Relaxed structures: Fm-3m Au(100) on R-3m CuAlO2(01-12)

2 cells of Au(100) on 1 of CuAlO2(01-12), with [011] along [2-1-10]; the film is strained by +1.1% and −2.5% in the plane and +1.0% along its normal. The learned potential PET-MAD placed the film on the substrate, for up to three pairs of terminations. DFT then relaxed up to 6 Å on each side of the interface, with the rest of the substrate held and the rest of the film rigid, and the same atoms of each slab alone.

The strained slab of Fm-3m Au(100) alone (Au12), relaxed in r2SCAN+rVV10:
12
Lattice="2.8343 0 0 0 5.8806 0 0 0 24" pbc="T T F"
Au 1.421 0.466 6.886
Au 1.421 3.406 6.886
Au 0.004 1.936 8.917
Au 0.004 4.877 8.917
Au 1.421 0.467 10.979
Au 1.421 3.407 10.979
Au 0.005 1.937 13.04
Au 0.005 4.877 13.04
Au 1.419 0.46 15.13
Au 1.419 3.4 15.13
Au 0.004 1.931 17.197
Au 0.004 4.872 17.197
